Relaxed structures: GaAs0.125Sb0.875/In0.25Ga0.75As0.8125Sb0.1875 on InP(001)

Each layer is strained to the substrate's lattice, and an alloy is one quasirandom cell.

A superlattice of the two layers (As23Ga41In7Sb25), relaxed in r2SCAN:
96
Lattice="8.3226 0 0 0 8.3226 0 0 0 36.0271" pbc="T T T"
Ga 4.184 4.188 0.731
Ga 8.308 4.267 0.79
Ga 0.115 8.248 0.921
Ga 4.08 8.298 0.855
Sb 2.109 4.162 2.306
As 2.122 0 2.361
Sb 6.22 4.181 2.353
Sb 6.231 8.3 2.36
Ga 2.162 2.003 3.84
Ga 2.112 6.324 3.788
Ga 6.151 2.076 3.918
Ga 6.224 6.241 3.915
Sb 0.012 2.064 5.373
As 4.141 2.065 5.362
Sb 4.135 6.249 5.427
Sb 0.035 6.254 5.384
Ga 4.157 0.107 6.877
Ga 4.147 4.048 6.863
Ga 0.018 4.155 6.928
Ga 0.003 0.002 6.954
Sb 2.094 0.019 8.486
Sb 6.227 0.017 8.48
Sb 2.094 4.138 8.482
Sb 6.233 4.142 8.477
Ga 2.087 6.238 10.036
Ga 2.071 2.081 10.06
Ga 6.254 2.07 10.074
Ga 6.235 6.252 10.054
Sb 0.015 2.068 11.643
Sb 4.148 2.066 11.607
Sb 4.148 6.256 11.618
Sb 0.013 6.254 11.653
Ga 4.153 4.154 13.14
Ga 4.08 0.006 13.205
Ga 0.004 4.139 13.212
Ga 0.089 0.025 13.271
As 2.122 0.033 14.692
Sb 6.206 0.035 14.729
Sb 6.199 4.112 14.736
Sb 2.118 4.139 14.751
Ga 2.112 6.373 16.136
Ga 6.215 6.237 16.213
Ga 2.199 1.959 16.264
Ga 6.088 2.068 16.387
Sb 0.018 2.029 17.715
Sb 0.016 6.289 17.668
Sb 4.148 6.279 17.771
As 4.106 2.022 17.882
Ga 4.064 4.111 19.238
Ga 4.174 0.02 19.398
In 0.108 4.176 19.407
In 8.263 8.303 19.542
Sb 6.096 4.151 20.888
As 2.245 4.259 20.864
As 2.2 8.209 20.854
As 6.082 8.315 21.008
In 2.22 2.062 22.277
Ga 2.171 6.249 22.343
Ga 6.068 2.017 22.409
Ga 6.164 6.284 22.439
As 0.037 6.19 23.69
Sb 8.259 2.142 23.793
As 4.134 6.266 23.874
As 4.194 2.047 23.964
Ga 4.09 4.179 25.23
Ga 0.094 4.281 25.254
Ga 4.157 8.298 25.329
In 0.004 8.216 25.368
As 2.11 4.183 26.706
Sb 6.233 4.195 26.718
As 2.198 8.31 26.792
As 6.126 8.302 26.811
Ga 2.129 2.082 28.12
Ga 2.143 6.245 28.133
Ga 6.191 2.017 28.202
Ga 6.181 6.316 28.221
As 0.024 2.047 29.436
As 0.015 6.281 29.413
As 4.133 2.076 29.641
As 4.148 6.251 29.607
In 0.051 4.178 30.942
Ga 4.115 4.202 30.979
In 0.001 8.311 31.049
Ga 4.144 8.282 31.033
As 2.175 4.292 32.452
As 2.182 8.216 32.483
As 6.129 8.299 32.53
Sb 6.158 4.168 32.6
In 2.2 2.101 33.861
Ga 6.106 1.945 33.994
Ga 2.121 6.252 33.963
Ga 6.22 6.36 34.067
Sb 8.269 2.049 35.435
As 0.041 6.299 35.4
As 4.136 6.282 35.423
As 4.204 2.044 35.51
